Relaxed structures from a DFT study of interstitial H near the interface of HfO2/SiO2 on Si(001)

They can include metastable forms and reference structures, such as a clean host or a free molecule. Learned potentials proposed many of the starting structures, and made any amorphous part.

A periodic cell (H5Hf33O130Si122, net moment 1 μB), relaxed in r2SCAN:
290
Lattice="10.8885 0 0 0 10.8885 0 1.0762 -0.3654 37.9438" pbc="T T T"
O 2.838 2.744 0.124
O 8.297 8.132 0.174
Si 9.447 9.281 0.242
Si 4.02 3.866 0.27
Si 1.576 1.748 0.399
Si 1.987 7.056 0.355
Si 4.08 9.401 0.395
Si 7.496 1.811 0.547
Si 7.184 6.986 0.473
Si 9.162 3.594 0.581
Si 0.222 8.153 1.519
Si 2.803 0.063 1.594
Si 5.656 2.788 1.633
Si 8.466 0.032 1.692
Si 3.011 5.474 1.701
Si 5.611 8.209 1.717
Si 0.081 2.781 1.829
Si 8.287 5.398 1.775
Si 4.248 1.389 2.955
Si 1.538 4.172 3.049
Si 9.761 6.807 2.976
Si 1.503 9.54 2.976
Si 7.01 9.587 3.022
Si 6.903 4.117 3.137
Si 4.321 6.82 3.106
Si 9.76 1.314 3.17
Si 8.377 8.179 4.345
Si 5.603 0.038 4.363
Si 2.901 2.748 4.354
Si 8.322 2.719 4.42
Si 0.188 5.502 4.42
Si 2.887 8.201 4.365
Si 0.225 -0.041 4.465
Si 5.619 5.48 4.512
Si 4.258 9.554 5.745
Si 1.576 1.375 5.76
Si 6.949 1.379 5.762
Si 4.221 4.095 5.779
Si 9.704 4.104 5.754
Si 7.031 6.85 5.781
Si 1.539 6.858 5.762
Si 9.697 9.52 5.773
Si 2.92 0.028 7.139
Si 8.314 0.008 7.103
Si 5.602 2.744 7.119
Si 11.067 2.725 7.1
Si 2.877 5.479 7.115
Si 8.362 5.464 7.142
Si 5.633 8.2 7.118
Si 11.064 8.186 7.131
Si 4.276 1.394 8.504
Si 9.677 1.37 8.456
Si 1.526 4.103 8.457
Si 6.963 4.098 8.479
Si 4.266 6.817 8.47
Si 9.709 6.845 8.498
Si 1.541 9.539 8.485
Si 6.972 9.564 8.505
Si 11.02 -0.009 9.809
Si 8.301 2.712 9.832
Si 2.918 2.787 9.825
Si 11.058 5.454 9.809
Si 2.924 8.182 9.84
Si 5.617 0.034 9.878
Si 5.613 5.458 9.851
Si 8.335 8.202 9.863
Si 1.517 1.386 11.064
Si 9.632 4.14 11.127
Si 1.576 6.768 11.155
Si 6.948 6.847 11.204
Si 4.269 9.547 11.235
Si 6.976 1.361 11.275
Si 4.285 4.107 11.263
Si 9.692 9.545 11.258
Si 11.038 2.756 12.343
Si 2.828 0.061 12.47
Si 8.285 5.478 12.548
Si 11.093 8.094 12.488
Si 2.95 5.516 12.612
Si 5.662 8.215 12.636
Si 8.3 -0.019 12.678
Si 5.621 2.725 12.661
Si 1.499 4.048 13.716
Si 9.654 1.542 13.768
Si 1.585 9.445 13.792
Si 4.211 1.296 13.924
Si 9.699 6.812 13.889
Si 6.922 4.184 14.014
Si 4.245 6.942 14.052
Si 7.002 9.506 14.172
O 11.275 9.981 14.805
Si 2.551 2.478 15.067
Si 8.63 3.072 15.15
Si 10.9 5.203 15.054
Si 5.081 10.418 15.244
Si 5.836 5.817 15.339
Si 3.291 8.771 15.252
Si 10.942 0.562 15.45
Si 8.264 7.857 15.465
O 1.489 1.344 15.596
O 9.791 4.128 15.676
O 7.062 6.799 15.811
H 0.806 5.836 16.131
O 3.029 3.276 16.403
O 8.124 2.238 16.466
H 5.341 -0.02 16.643
O 5.103 5.411 16.74
O 2.564 8.654 16.753
O 9.015 8.101 16.927
H 0.617 10.377 17.136
Si 1.462 9.324 17.754
O 6.472 3.552 17.927
Si 7.856 2.716 17.99
Si 2.592 3.31 17.959
O 10.067 5.896 17.986
O 1.069 3.908 18.088
Si 5.299 4.639 18.139
Si 9.852 7.49 18.194
O 11.311 8.196 18.287
O 2.7 1.808 18.544
O 9.23 3.454 18.485
O 3.82 4.154 18.635
Si 10.512 4.469 18.641
O 7.473 1.483 18.938
O 2.222 10.098 18.966
O 5.912 5.573 19.313
Si 2.192 0.71 19.608
O 9.045 7.742 19.612
O 0.656 1.17 19.915
O 6.699 10.078 19.982
Si 7.564 0.555 20.246
O 10.734 4.732 20.211
O 9.164 0.272 20.421
Si 6.395 5.194 20.816
O 3.07 0.675 20.95
Si 10.435 1.018 21.056
O 7.845 4.542 21.078
Si 9.235 7.995 21.209
Hf 6.03 8.817 21.317
O 5.305 4.158 21.465
O 6.401 6.672 21.511
O 7.114 1.222 21.64
O 10.405 8.959 21.573
O 3.292 5.779 21.674
Hf 9.737 4.465 21.827
O 10.081 2.419 21.876
O 4.175 8.259 21.895
O 7.894 8.576 22.038
O 9.352 6.586 22.066
O 2.862 3.177 22.223
Si 3.915 4.388 22.223
O 1.579 7.709 22.157
O 11.051 0.279 22.361
Si 3.045 7.206 22.378
O 5.44 10.292 22.585
Hf 3.186 1.069 22.869
O 11.308 4.827 23.147
Hf 0.717 9.243 23.128
Hf 7.613 6.653 23.322
O 2.606 9.973 23.304
Hf 6.611 0.877 23.537
O 4.949 2 23.608
O 1.593 1.833 23.755
O 6.494 5.035 23.826
O 3.864 4.636 23.876
O 8.881 4.883 23.946
Hf 10.452 1.554 23.963
O 8.429 2.016 23.992
O 5.913 7.641 24.037
O 3.375 7.232 24.053
Hf 4.471 9.211 24.122
Hf 1.864 3.852 24.185
Hf 10.45 6.047 24.735
O 11.482 7.844 24.663
O 10.646 10.619 24.744
O 8.752 7.468 24.784
O 6.239 10.178 24.899
Hf 7.528 3.632 25.016
Hf 5.07 5.956 24.992
O 3.738 0.378 25.054
O 11.011 3.1 25.268
O 1.402 5.503 25.471
O 6.618 1.694 25.559
Hf 4.579 2.233 25.751
O 2.742 3.025 25.904
O 5.618 4.042 25.937
Hf 2.179 7.34 26.01
O 3.739 8.801 26.027
O 6.72 6.297 26.331
O 3.783 6.049 26.511
O 8.619 9.782 26.526
O 9.805 6.01 26.608
Hf 6.838 -0.225 26.764
O 1.47 0.792 26.847
Hf 8.318 7.604 26.782
Hf 10.537 10.435 26.793
O 8.018 3.779 26.91
O 1.301 9.138 26.867
Hf 3.037 10.496 26.902
O 9.937 1.468 27.035
Hf 0.952 2.73 27.158
O 4.716 0.897 27.356
O 6.506 8.835 27.559
Hf 6.527 4.931 27.895
O 9.995 7.962 28.016
O 1.965 6.922 28.07
O 7.285 1.147 28.203
O 10.407 3.93 28.206
O 2.255 3.806 28.317
Hf 8.892 2.512 28.38
O 4.921 3.671 28.437
Hf 3.393 5.486 28.49
O 8.041 6.191 28.549
Hf 9.971 5.87 28.75
O 5.239 6.398 28.851
O 2.789 9.741 28.861
O 10.634 10.349 28.876
Hf 0.852 8.528 28.976
Hf 5.613 1.89 29.211
O 0.934 1.882 29.343
O 7.31 3.485 29.405
Hf 5.771 8.343 29.386
O 5.422 10.505 29.669
O 3.737 1.524 29.892
O 11.084 6.953 30.11
Hf 2.364 2.985 30.198
O 9.292 1.901 30.276
O 2.918 5.127 30.376
O 7.386 8.216 30.363
Hf 3.615 10.381 30.52
Hf 10.909 0.506 30.584
O 9.543 4.687 30.733
O 4.407 8.486 30.884
O 0.936 9.378 30.883
O 5.856 2.521 31.238
Hf 7.937 3.262 31.394
O 1.951 0.876 31.599
O 1.058 3.707 31.647
Si 7.714 8.416 31.932
Si 10.58 4.523 31.952
O 3.503 3.394 32.067
O 7.073 4.944 32.065
Hf 11.169 7.885 32.134
O 9.176 7.855 32.192
O 9.885 0.103 32.271
O 2.397 7.229 32.252
O 7.465 9.964 32.302
Si 4.833 2.615 32.51
Hf 2.518 5.201 32.453
O 7.812 1.719 32.619
O 11.238 5.832 32.619
O 6.502 7.604 32.749
O 3.213 9.853 32.696
Si 8.41 0.258 32.913
O 4.262 1.131 32.881
O 4.722 5.958 32.933
Si 2.748 0.491 32.989
Hf 4.057 7.968 32.953
O 9.755 3.61 33.052
Si 6.372 5.951 33.082
O 5.437 3.333 33.843
O 11.191 8.737 33.922
O 1.917 0.791 34.304
O 2.434 5.211 34.413
O 8.257 0.078 34.536
O 7.178 5.846 34.496
Si 9.972 3.453 34.715
O 3.411 7.628 34.809
O 11.497 2.898 35.053
O 8.775 2.526 35.24
O 9.248 7.479 35.227
O 3.476 2.551 35.317
O 9.629 4.927 35.269
Si 1.944 1.971 35.429
Si 5.102 2.81 35.367
Si 2.433 6.466 35.431
Si 10.745 8.152 35.35
Si 7.8 1.255 35.544
O 6.186 1.581 35.509
Si 8.475 6.072 35.46
O 11.814 6.995 35.717
O 5.426 3.816 36.611
O 10.791 9.235 36.591
O 1.843 1.282 36.892
O 2.854 5.893 36.895
O 8.143 0.794 37.044
O 7.849 6.005 36.957
H 5.802 9.61 37.127
H 10.722 3.651 37.194
O 4.073 7.9 37.863

A periodic cell (H5Hf33O130Si122, charge +1), relaxed in r2SCAN:
290
Lattice="10.8885 0 0 0 10.8885 0 1.0762 -0.3654 37.9438" pbc="T T T"
O 2.833 2.704 0.152
O 8.291 8.092 0.211
Si 4.013 3.828 0.283
Si 9.44 9.241 0.261
Si 1.564 1.712 0.402
Si 1.976 7.017 0.359
Si 4.074 9.363 0.421
Si 7.175 6.945 0.487
Si 7.488 1.772 0.551
Si 9.154 3.553 0.602
Si 0.212 8.108 1.539
Si 2.789 0.024 1.611
Si 5.646 2.742 1.648
Si 8.45 -0.011 1.706
Si 2.995 5.431 1.714
Si 5.601 8.161 1.741
Si 8.272 5.353 1.797
Si 0.069 2.732 1.851
Si 4.237 1.343 2.975
Si 9.751 6.759 3
Si 1.494 9.494 2.996
Si 7 9.541 3.044
Si 1.527 4.127 3.071
Si 4.305 6.769 3.126
Si 9.746 1.26 3.19
Si 6.891 4.064 3.157
Si 5.589 -0.014 4.388
Si 2.89 2.7 4.376
Si 8.307 2.662 4.442
Si 2.872 8.149 4.388
Si 8.363 8.129 4.37
Si 5.601 5.425 4.532
Si 0.175 5.45 4.451
Si 0.213 10.795 4.491
Si 1.562 1.331 5.787
Si 6.939 1.32 5.793
Si 4.209 4.039 5.808
Si 9.688 4.042 5.78
Si 1.528 6.811 5.798
Si 7.014 6.792 5.803
Si 4.242 9.498 5.769
Si 9.69 9.459 5.801
Si 8.316 -0.052 7.13
Si 11.051 2.673 7.14
Si 2.865 5.422 7.147
Si 5.614 8.138 7.143
Si 2.898 -0.028 7.161
Si 5.59 2.686 7.151
Si 8.342 5.398 7.164
Si 11.042 8.123 7.18
Si 4.258 1.33 8.526
Si 9.67 1.308 8.504
Si 6.953 4.036 8.518
Si 1.501 4.067 8.498
Si 9.693 6.747 8.539
Si 4.25 6.755 8.51
Si 1.512 9.502 8.522
Si 6.982 9.485 8.514
Si 2.882 2.728 9.838
Si 10.997 -0.064 9.892
Si 5.637 -0.033 9.861
Si 8.305 2.663 9.877
Si 5.604 5.395 9.896
Si 11.037 5.388 9.904
Si 2.883 8.125 9.855
Si 8.313 8.094 9.887
Si 1.503 1.367 11.142
Si 9.627 4.05 11.248
Si 1.514 6.774 11.234
Si 4.287 9.475 11.177
Si 6.974 1.296 11.275
Si 4.239 4.034 11.271
Si 6.954 6.749 11.28
Si 9.65 9.424 11.292
Si 2.906 0.005 12.402
Si 10.969 2.638 12.539
Si 5.594 2.647 12.632
Si 2.925 5.503 12.61
Si 5.595 8.129 12.623
Si 8.284 5.378 12.678
Si 11.069 8.095 12.66
Si 8.253 10.745 12.662
Si 1.624 3.945 13.743
Si 1.634 9.551 13.789
Si 4.25 1.189 13.907
Si 9.708 1.167 13.916
Si 6.873 4.01 14.048
Si 9.641 6.803 14.073
Si 4.2 6.874 14.071
Si 6.881 9.443 14.13
H 1.008 4.812 15.006
Si 2.687 2.402 15.097
Si 8.512 2.706 15.127
Si 0.536 0.148 15.189
Si 5.764 5.692 15.335
Si 3.216 8.697 15.278
Si 5.025 10.331 15.287
O 9.669 3.832 15.466
Si 8.068 7.875 15.466
O 1.495 1.408 15.591
Si 10.418 5.23 15.643
O 6.996 6.681 15.745
O 3.214 3.156 16.427
O 8.118 1.971 16.528
O 11.246 10.266 16.615
H 5.335 -0.088 16.666
O 2.408 8.522 16.727
O 5.031 5.378 16.754
O 8.651 8.213 16.944
O 10.627 5.436 17.229
Si 1.253 9.297 17.595
O 6.743 3.741 17.742
Si 7.956 2.696 17.978
Si 2.834 3.121 18.007
Si 5.44 4.625 18.125
O 1.327 3.684 18.227
O 11.012 8.297 18.192
O 9.423 3.329 18.341
Si 9.422 8.681 18.302
H 9.233 10.121 18.395
O 2.891 1.609 18.533
Si 10.734 4.32 18.466
O 4.073 3.932 18.676
O 1.972 10.099 18.795
O 7.382 1.659 19.043
O 5.979 5.6 19.286
Si 2.143 0.629 19.577
O 8.819 7.96 19.654
O 0.659 1.254 19.863
O 10.666 4.947 19.936
O 6.698 10.181 20.027
Si 7.527 0.676 20.313
O 9.135 0.446 20.452
Si 6.451 5.261 20.805
O 2.969 0.523 20.943
Si 10.451 1.151 21.035
O 7.901 4.598 21.027
Si 9.165 8.135 21.241
Hf 6.024 8.889 21.348
O 5.348 4.245 21.452
O 6.459 6.749 21.477
O 10.39 9.055 21.527
O 3.277 5.815 21.645
O 7.06 1.321 21.697
Hf 9.825 4.627 21.683
O 10.15 2.581 21.814
O 4.174 8.288 21.846
O 9.334 6.689 22.015
O 2.922 3.184 22.14
O 1.573 7.775 22.117
O 7.872 8.696 22.147
Si 3.935 4.429 22.18
O 11.037 0.374 22.33
Si 3.035 7.251 22.347
O 5.381 10.363 22.603
Hf 3.203 1.083 22.839
O 11.348 4.912 23.069
Hf 0.709 9.302 23.105
Hf 7.621 6.708 23.331
O 2.592 10.002 23.322
Hf 6.601 0.908 23.582
O 4.942 2.041 23.625
O 1.622 1.885 23.718
O 3.868 4.675 23.831
O 6.51 5.081 23.801
Hf 10.463 1.62 23.945
O 8.907 4.937 23.887
O 8.445 2.048 23.978
O 3.366 7.277 24.024
O 5.9 7.68 24.016
Hf 1.88 3.901 24.143
Hf 4.453 9.251 24.143
O 11.481 7.887 24.629
O 10.661 -0.207 24.717
Hf 10.455 6.081 24.719
O 8.769 7.508 24.78
O 6.235 10.194 24.915
Hf 7.552 3.678 24.979
Hf 5.068 5.986 24.968
O 3.741 0.405 25.05
O 11.025 3.17 25.227
O 1.413 5.541 25.433
O 6.63 1.731 25.56
Hf 4.581 2.274 25.755
O 2.748 3.077 25.871
O 5.629 4.08 25.899
Hf 2.175 7.377 25.991
O 3.739 8.827 26.036
O 6.727 6.331 26.303
O 3.781 6.082 26.486
O 8.633 9.82 26.517
O 9.825 6.044 26.594
Hf 6.843 -0.207 26.776
O 1.483 0.841 26.832
Hf 8.327 7.636 26.78
Hf 10.546 10.489 26.771
O 8.029 3.811 26.881
O 1.295 9.175 26.852
Hf 3.038 10.529 26.904
O 9.951 1.524 27.003
Hf 0.959 2.779 27.132
O 4.725 0.918 27.349
O 6.535 8.848 27.562
Hf 6.532 4.956 27.862
O 9.988 7.981 28.025
O 1.961 6.952 28.051
O 7.299 1.174 28.198
O 10.416 3.965 28.193
O 2.267 3.829 28.299
Hf 8.899 2.547 28.366
O 4.932 3.676 28.388
Hf 3.388 5.519 28.47
O 8.042 6.212 28.528
Hf 9.973 5.899 28.747
O 5.24 6.413 28.829
O 2.78 9.771 28.86
O 10.636 10.384 28.851
Hf 0.845 8.559 28.967
Hf 5.621 1.919 29.197
O 0.936 1.912 29.331
O 7.313 3.516 29.388
Hf 5.78 8.352 29.383
O 5.43 10.513 29.647
O 3.748 1.546 29.884
O 11.092 6.975 30.107
Hf 2.37 3.006 30.185
O 9.293 1.928 30.26
O 2.929 5.147 30.359
O 7.386 8.21 30.37
Hf 3.63 10.4 30.511
Hf 10.91 0.533 30.57
O 9.545 4.707 30.734
O 4.416 8.503 30.882
O 0.916 9.402 30.875
O 5.86 2.546 31.229
Hf 7.938 3.284 31.382
O 1.954 0.896 31.588
O 1.065 3.732 31.634
Si 7.715 8.43 31.936
Si 10.585 4.541 31.951
O 3.509 3.415 32.058
O 7.079 4.961 32.071
Hf 11.168 7.906 32.131
O 2.399 7.25 32.248
O 9.178 7.873 32.201
O 9.888 0.128 32.258
O 7.467 9.984 32.286
Hf 2.523 5.221 32.438
Si 4.836 2.633 32.503
O 7.815 1.741 32.613
O 11.242 5.852 32.616
O 3.214 9.87 32.687
O 6.508 7.622 32.764
Si 8.413 0.277 32.898
O 4.263 1.148 32.87
O 4.725 5.976 32.928
Si 2.748 0.508 32.977
Hf 4.057 7.986 32.954
O 9.771 3.621 33.054
Si 6.374 5.968 33.085
O 5.432 3.34 33.849
O 11.188 8.737 33.936
O 1.919 0.799 34.297
O 2.438 5.212 34.402
O 8.263 0.084 34.522
O 7.173 5.85 34.506
Si 9.978 3.454 34.715
O 3.413 7.629 34.813
O 11.501 2.9 35.071
O 8.785 2.524 35.247
O 9.246 7.472 35.25
O 3.478 2.543 35.335
O 9.63 4.924 35.28
Si 1.945 1.966 35.432
Si 5.104 2.803 35.368
Si 2.437 6.46 35.425
Si 10.745 8.14 35.358
Si 7.807 1.254 35.537
O 6.194 1.58 35.507
Si 8.472 6.064 35.467
O 11.819 6.987 35.725
O 5.421 3.791 36.633
O 10.786 9.209 36.618
O 1.839 1.266 36.895
O 2.853 5.873 36.891
O 8.145 0.78 37.039
O 7.845 5.98 36.968
H 10.722 3.617 37.221
H 5.806 9.574 37.16
O 4.066 7.865 37.894

A periodic cell (H5Hf33O130Si122, net moment 1 μB), relaxed in r2SCAN:
290
Lattice="10.8885 0 0 0 10.8885 0 1.0762 -0.3654 37.9438" pbc="T T T"
O 2.858 2.698 0.128
O 8.321 8.081 0.187
Si 4.034 3.826 0.276
Si 9.462 9.24 0.255
Si 1.59 1.707 0.399
Si 2.001 7.018 0.358
Si 4.102 9.358 0.41
Si 7.2 6.943 0.484
Si 7.509 1.77 0.55
Si 9.179 3.549 0.595
Si 0.24 8.113 1.534
Si 2.82 0.02 1.601
Si 5.672 2.746 1.643
Si 8.477 -0.012 1.7
Si 3.023 5.431 1.705
Si 5.63 8.162 1.734
Si 0.099 2.73 1.841
Si 8.303 5.352 1.788
Si 4.268 1.341 2.968
Si 9.783 6.757 2.992
Si 1.528 9.495 2.99
Si 7.031 9.539 3.037
Si 1.56 4.121 3.059
Si 4.338 6.767 3.117
Si 9.779 1.258 3.181
Si 6.924 4.066 3.152
Si 5.624 -0.014 4.378
Si 2.924 2.7 4.369
Si 8.345 2.664 4.434
Si 0.213 5.446 4.435
Si 2.908 8.149 4.38
Si 8.397 8.13 4.362
Si 5.638 5.428 4.526
Si 0.249 10.797 4.484
Si 1.599 1.332 5.781
Si 6.978 1.319 5.78
Si 4.246 4.04 5.798
Si 9.733 4.042 5.771
Si 1.568 6.801 5.78
Si 7.051 6.795 5.798
Si 4.281 9.498 5.761
Si 9.728 9.458 5.791
Si 8.357 -0.048 7.119
Si 0.208 2.677 7.139
Si 5.631 2.687 7.134
Si 2.909 5.426 7.141
Si 5.655 8.144 7.141
Si 2.94 -0.027 7.151
Si 8.389 5.402 7.151
Si 11.082 8.111 7.155
Si 4.304 1.334 8.514
Si 9.712 1.307 8.495
Si 7 4.037 8.491
Si 1.554 4.07 8.498
Si 4.296 6.758 8.508
Si 9.736 6.752 8.532
Si 1.556 9.48 8.489
Si 7.026 9.493 8.51
Si 11.046 -0.095 9.848
Si 2.947 2.734 9.837
Si 5.681 -0.022 9.857
Si 8.343 2.673 9.86
Si 5.668 5.395 9.876
Si 11.085 5.396 9.895
Si 2.923 8.13 9.851
Si 8.361 8.107 9.884
Si 1.55 1.329 11.073
Si 9.672 4.051 11.225
Si 1.559 6.78 11.234
Si 4.331 9.485 11.173
Si 7.013 1.316 11.273
Si 4.316 4.053 11.269
Si 7.011 6.751 11.269
Si 9.702 9.433 11.293
Si 2.96 0.032 12.393
Si 11.04 2.601 12.437
Si 2.961 5.477 12.585
Si 5.637 8.125 12.608
Si 8.299 -0.116 12.654
Si 5.669 2.678 12.662
Si 8.37 5.417 12.673
Si 11.097 8.084 12.672
Si 1.581 3.958 13.638
Si 1.676 9.561 13.757
Si 9.762 1.216 13.881
Si 4.26 1.261 13.925
Si 4.228 6.867 14.047
Si 6.995 4.055 14.059
Si 9.727 6.767 14.13
Si 6.92 9.46 14.1
Si 0.568 0.163 15.142
Si 2.629 2.493 15.057
Si 8.707 2.827 15.146
Si 3.256 8.71 15.248
Si 5.818 5.716 15.317
Si 5.054 10.361 15.252
Si 8.119 7.893 15.443
O 9.942 3.849 15.51
O 1.532 1.402 15.582
H 1.211 5.284 15.755
Si 10.616 5.316 15.806
O 7.008 6.742 15.758
O 3.119 3.251 16.408
O 8.205 2.076 16.512
H 5.379 -0.096 16.642
O 11.244 10.264 16.564
O 5.074 5.376 16.728
O 2.443 8.555 16.705
O 8.673 8.278 16.931
O 10.27 5.53 17.408
Si 1.271 9.325 17.547
O 6.624 3.631 17.815
Si 7.915 2.673 17.989
Si 2.711 3.233 17.973
Si 5.38 4.62 18.115
O 1.195 3.784 18.191
O 11.052 8.32 18.183
Si 9.456 8.681 18.293
O 2.796 1.73 18.536
O 9.323 3.324 18.505
Si 10.592 4.38 18.525
H 9.278 10.117 18.45
O 3.952 4.047 18.656
O 1.979 10.162 18.739
O 7.381 1.526 18.968
O 5.957 5.578 19.283
Si 2.097 0.683 19.536
O 8.849 7.937 19.646
O 0.594 1.246 19.855
O 10.639 4.944 20.03
O 6.668 10.127 20.03
Si 7.49 0.631 20.293
O 9.088 0.407 20.524
Si 6.404 5.232 20.801
O 2.927 0.558 20.909
Si 10.418 1.127 21.045
O 7.848 4.575 21.074
Si 9.142 8.106 21.237
Hf 5.987 8.847 21.34
O 5.295 4.219 21.447
O 6.405 6.717 21.486
O 10.343 9.043 21.57
O 6.985 1.316 21.652
Hf 9.77 4.593 21.721
O 3.235 5.805 21.654
O 10.119 2.547 21.852
O 4.132 8.276 21.874
O 9.3 6.667 22.033
O 2.861 3.182 22.149
O 1.531 7.757 22.138
O 7.832 8.656 22.136
Si 3.888 4.415 22.178
O 11.048 0.362 22.332
Si 2.992 7.234 22.361
O 5.357 10.336 22.591
Hf 3.152 1.072 22.807
O 11.309 4.898 23.099
Hf 0.676 9.293 23.118
Hf 7.585 6.685 23.327
O 2.566 9.996 23.312
Hf 6.562 0.898 23.545
O 4.894 2.018 23.605
O 1.596 1.871 23.739
O 3.835 4.655 23.835
O 6.472 5.057 23.808
Hf 10.434 1.609 23.94
O 8.869 4.924 23.914
O 8.409 2.029 23.968
O 3.328 7.257 24.038
O 5.866 7.658 24.023
Hf 4.424 9.237 24.133
Hf 1.845 3.887 24.151
O 11.45 7.879 24.649
O 10.628 -0.221 24.718
Hf 10.425 6.074 24.724
O 8.731 7.495 24.782
O 6.21 10.185 24.898
Hf 7.515 3.658 24.981
Hf 5.035 5.968 24.971
O 3.713 0.383 25.057
O 10.992 3.148 25.237
O 6.59 1.718 25.54
O 1.378 5.528 25.451
Hf 4.544 2.253 25.732
O 2.717 3.066 25.883
O 5.594 4.06 25.912
Hf 2.148 7.364 25.997
O 3.712 8.814 26.036
O 6.696 6.318 26.309
O 3.754 6.066 26.493
O 8.607 9.809 26.514
O 9.791 6.034 26.6
Hf 6.819 -0.211 26.755
O 1.457 0.826 26.837
Hf 8.297 7.624 26.777
Hf 10.521 10.474 26.771
O 7.998 3.797 26.883
O 1.272 9.165 26.858
Hf 3.016 10.517 26.903
O 9.925 1.506 27.01
Hf 0.935 2.765 27.136
O 4.696 0.92 27.347
O 6.503 8.848 27.554
Hf 6.505 4.947 27.867
O 9.963 7.974 28.024
O 1.94 6.945 28.059
O 7.269 1.168 28.184
O 10.388 3.954 28.192
O 2.238 3.827 28.305
Hf 8.873 2.536 28.363
O 4.904 3.686 28.418
Hf 3.369 5.511 28.476
O 8.015 6.202 28.534
Hf 9.947 5.89 28.746
O 5.218 6.415 28.831
O 2.761 9.76 28.863
O 10.613 10.374 28.855
Hf 0.822 8.548 28.968
Hf 5.597 1.912 29.191
O 0.919 1.904 29.334
O 7.293 3.505 29.389
Hf 5.763 8.351 29.379
O 5.41 10.51 29.647
O 3.726 1.537 29.883
O 11.068 6.965 30.106
Hf 2.353 2.999 30.185
O 9.272 1.915 30.258
O 2.909 5.139 30.365
O 7.372 8.213 30.364
Hf 3.61 10.393 30.512
Hf 10.893 0.523 30.569
O 9.529 4.694 30.734
O 4.402 8.497 30.879
O 0.898 9.391 30.875
O 5.845 2.532 31.226
Hf 7.922 3.272 31.381
O 1.937 0.883 31.588
O 1.05 3.718 31.637
Si 7.702 8.425 31.931
Si 10.57 4.528 31.951
O 3.496 3.404 32.059
O 7.067 4.952 32.068
Hf 11.155 7.894 32.13
O 2.387 7.238 32.246
O 9.164 7.866 32.195
O 9.874 0.121 32.259
O 7.454 9.976 32.288
Hf 2.508 5.209 32.443
Si 4.823 2.62 32.501
O 7.8 1.731 32.613
O 11.228 5.839 32.614
O 3.198 9.858 32.685
O 6.495 7.614 32.757
Si 8.4 0.27 32.902
O 4.25 1.134 32.862
O 4.717 5.967 32.929
Si 2.734 0.496 32.977
Hf 4.046 7.975 32.95
O 9.758 3.608 33.053
Si 6.366 5.959 33.085
O 5.429 3.326 33.841
O 11.182 8.731 33.928
O 1.912 0.791 34.298
O 2.433 5.207 34.404
O 8.255 0.076 34.524
O 7.172 5.847 34.501
Si 9.974 3.446 34.715
O 3.405 7.625 34.807
O 11.499 2.892 35.063
O 8.78 2.516 35.243
O 9.244 7.469 35.238
O 3.477 2.541 35.321
O 9.627 4.919 35.271
Si 1.945 1.961 35.432
Si 5.104 2.797 35.366
Si 2.433 6.456 35.428
Si 10.743 8.137 35.355
Si 7.804 1.246 35.543
O 6.191 1.57 35.504
Si 8.472 6.061 35.465
O 11.813 6.979 35.716
O 5.431 3.792 36.618
O 10.796 9.21 36.606
O 1.853 1.26 36.892
O 2.857 5.875 36.889
O 8.15 0.774 37.04
O 7.852 5.979 36.965
H 5.83 9.565 37.145
H 10.737 3.61 37.209
O 4.097 7.857 37.876
